Relaxed surfaces of Te5Pt3La8 (R-3m)

Miller indices refer to the conventional cell with roughly a = 8.8 Å, c = 22.7 Å. A slab's termination, or an adsorbate's site, needn't be the most stable one. Unless it was free, the lattice is the bulk crystal's, which may come from another functional.

A (01-12) slab (16 La, 6 Pt and 10 Te atoms), relaxed in r2SCAN with the first 16 atoms held:
32
Lattice="8.8361 0 0 0 9.1874 0 0 0 25.5154" pbc="T T F"
La 0 4.85 10.984
La 0 0.741 11.155
Pt 2.209 2.814 11.157
Pt 6.627 2.814 11.157
La 4.418 4.886 11.16
Te 2.209 7.407 11.157
Te 6.627 7.407 11.157
La 4.418 0.777 11.331
La 2.319 2.867 14.184
La 6.517 2.867 14.184
Te 0 0.689 14.34
Pt 4.418 0.689 14.34
Te 0 5.283 14.34
Te 4.418 5.283 14.34
La 2.319 7.698 14.495
La 6.517 7.698 14.495
Te 4.418 4.938 7.59
Te 0 0.327 7.704
Te 4.418 0.263 7.884
Pt 0 4.982 8.133
La 2.084 7.093 8.052
La 6.753 7.093 8.052
La 2.133 2.747 8.3
La 6.703 2.747 8.3
La 4.418 0.647 17.189
La 0 5.728 17.45
Pt 2.196 7.721 17.378
Pt 6.64 7.721 17.378
La 0 0.58 17.53
La 4.418 5.715 17.536
Te 2.185 3.174 17.584
Te 6.652 3.174 17.584
